Relaxed structures: Pd(001) on KBr(110) (rock salt structure)

The metal film is strained to fit the substrate, and the learned potential PET-MAD placed it. DFT then relaxed the substrate's upper half and the film's two nearest planes, with the rest of the film rigid.

The interface (12 Br, 12 K and 48 Pd atoms), relaxed in r2SCAN+rVV10:
72
Lattice="4.6221 6.5366 0 -9.2442 6.5366 0 0 0 26.5231" pbc="T T F"
Br -4.617 3.266 5.5
Br 0.005 3.266 5.5
K -4.625 6.532 5.529
K -0.003 6.532 5.529
K 4.619 6.532 5.529
Br -4.617 9.803 5.5
K -2.311 3.268 7.754
K 2.311 3.268 7.754
Br -6.933 6.537 7.754
Br -2.311 6.537 7.754
Br 2.311 6.537 7.754
K -2.311 9.805 7.754
Br -4.643 3.286 10.131
Br 0.022 3.274 10.131
Br -4.622 9.818 10.101
K 0.005 0.021 10.218
K -4.638 6.542 10.213
K -0.007 6.548 10.217
K -2.309 3.284 12.351
K -6.879 9.846 12.359
K -2.363 9.816 12.357
Br -2.352 6.533 12.608
Br 2.32 6.581 12.608
Br -6.943 6.57 12.763
Pd -1.343 6.314 15.026
Pd 1.329 6.914 15.024
Pd -0.576 0.89 15.096
Pd -6.743 5.212 15.065
Pd -4.063 5.801 15.092
Pd -7.139 8.005 15.073
Pd -4.425 8.535 15.135
Pd -4.834 11.229 15.133
Pd -3.676 3.086 15.191
Pd -0.959 3.605 15.189
Pd 1.715 4.181 15.21
Pd -1.727 9.041 15.218
Pd -2.123 1.972 17.08
Pd 0.582 2.509 17.085
Pd -5.216 4.185 17.084
Pd -2.512 4.721 17.079
Pd 0.168 5.282 17.073
Pd 2.882 5.811 17.073
Pd -8.283 6.343 17.059
Pd -5.596 6.884 17.059
Pd -2.896 7.416 17.075
Pd -0.178 7.945 17.074
Pd -5.975 9.596 17.083
Pd -3.282 10.171 17.082
Pd -0.583 0.896 19.017
Pd -3.664 3.075 19.017
Pd -0.968 3.62 19.017
Pd 1.728 4.165 19.017
Pd -6.746 5.254 19.017
Pd -4.05 5.799 19.017
Pd -1.353 6.343 19.017
Pd 1.343 6.888 19.017
Pd -7.131 7.978 19.017
Pd -4.435 8.522 19.017
Pd -1.738 9.067 19.017
Pd -4.82 11.246 19.017
Pd -2.124 1.986 20.963
Pd 0.572 2.53 20.963
Pd -5.205 4.165 20.963
Pd -2.509 4.709 20.963
Pd 0.187 5.254 20.963
Pd 2.884 5.799 20.963
Pd -8.286 6.343 20.963
Pd -5.59 6.888 20.963
Pd -2.894 7.433 20.963
Pd -0.198 7.978 20.963
Pd -5.975 9.612 20.963
Pd -3.279 10.156 20.963

The substrate's slab alone (12 Br and 12 K atoms), relaxed in r2SCAN+rVV10:
24
Lattice="4.6221 6.5366 0 -9.2442 6.5366 0 0 0 26.5231" pbc="T T F"
Br -4.617 3.266 5.5
Br 0.005 3.266 5.5
K -4.625 6.532 5.529
K -0.003 6.532 5.529
K 4.619 6.532 5.529
Br -4.617 9.803 5.5
K -2.311 3.268 7.754
K 2.311 3.268 7.754
Br -6.933 6.537 7.754
Br -2.311 6.537 7.754
Br 2.311 6.537 7.754
K -2.311 9.805 7.754
Br -4.628 3.278 10.118
Br 0.005 3.276 10.118
Br -4.622 9.814 10.107
K 0.009 0.012 10.172
K -4.635 6.543 10.171
K -0.003 6.545 10.169
K -2.311 3.28 12.319
K 2.325 3.293 12.316
K -2.325 9.811 12.316
Br -2.319 6.542 12.441
Br 2.313 6.558 12.441
Br -6.934 6.553 12.463

The substrate's slab alone (12 Br and 12 K atoms), relaxed in r2SCAN+rVV10:
24
Lattice="4.6221 6.5366 0 -9.2442 6.5366 0 0 0 26.5231" pbc="T T F"
Br -4.617 3.266 5.5
Br 0.005 3.266 5.5
K -4.625 6.532 5.529
K -0.003 6.532 5.529
K 4.619 6.532 5.529
Br -4.617 9.803 5.5
K -2.311 3.268 7.754
K 2.311 3.268 7.754
Br -6.933 6.537 7.754
Br -2.311 6.537 7.754
Br 2.311 6.537 7.754
K -2.311 9.805 7.754
K 0 0 10.065
Br -4.622 3.268 10.065
Br 0 3.268 10.065
K -4.622 6.537 10.065
K 0 6.537 10.065
Br -4.622 9.805 10.065
K -2.313 3.263 12.29
Br -6.935 6.531 12.312
Br -2.313 6.531 12.312
Br 2.309 6.531 12.312
K -6.935 9.8 12.29
K -2.313 9.8 12.29

The strained film alone (48 Pd atoms), relaxed in r2SCAN+rVV10:
48
Lattice="4.6221 6.5366 0 -9.2442 6.5366 0 0 0 26.5231" pbc="T T F"
Pd -0.598 0.907 14.421
Pd -3.679 3.086 14.421
Pd -0.983 3.631 14.421
Pd 1.713 4.176 14.421
Pd -6.761 5.265 14.421
Pd -4.064 5.81 14.421
Pd -1.368 6.355 14.421
Pd 1.328 6.899 14.421
Pd -7.146 7.989 14.421
Pd -4.45 8.534 14.421
Pd -1.753 9.078 14.421
Pd -4.835 11.257 14.421
Pd -2.138 1.997 16.356
Pd 0.558 2.542 16.356
Pd -5.219 4.176 16.356
Pd -2.523 4.721 16.356
Pd 0.173 5.266 16.356
Pd 2.869 5.81 16.356
Pd -8.301 6.355 16.356
Pd -5.605 6.9 16.356
Pd -2.908 7.444 16.356
Pd -0.212 7.989 16.356
Pd -5.99 9.623 16.356
Pd -3.294 10.168 16.356
Pd -0.596 0.909 18.293
Pd -3.678 3.088 18.293
Pd -0.981 3.633 18.293
Pd 1.715 4.177 18.293
Pd -6.759 5.267 18.293
Pd -4.063 5.811 18.293
Pd -1.367 6.356 18.293
Pd 1.33 6.901 18.293
Pd -7.144 7.99 18.293
Pd -4.448 8.535 18.293
Pd -1.752 9.08 18.293
Pd -4.833 11.259 18.293
Pd -2.137 1.998 20.239
Pd 0.559 2.543 20.239
Pd -5.218 4.177 20.239
Pd -2.522 4.722 20.239
Pd 0.174 5.267 20.239
Pd 2.87 5.811 20.239
Pd -8.3 6.356 20.239
Pd -5.603 6.901 20.239
Pd -2.907 7.446 20.239
Pd -0.211 7.99 20.239
Pd -5.989 9.624 20.239
Pd -3.292 10.169 20.239
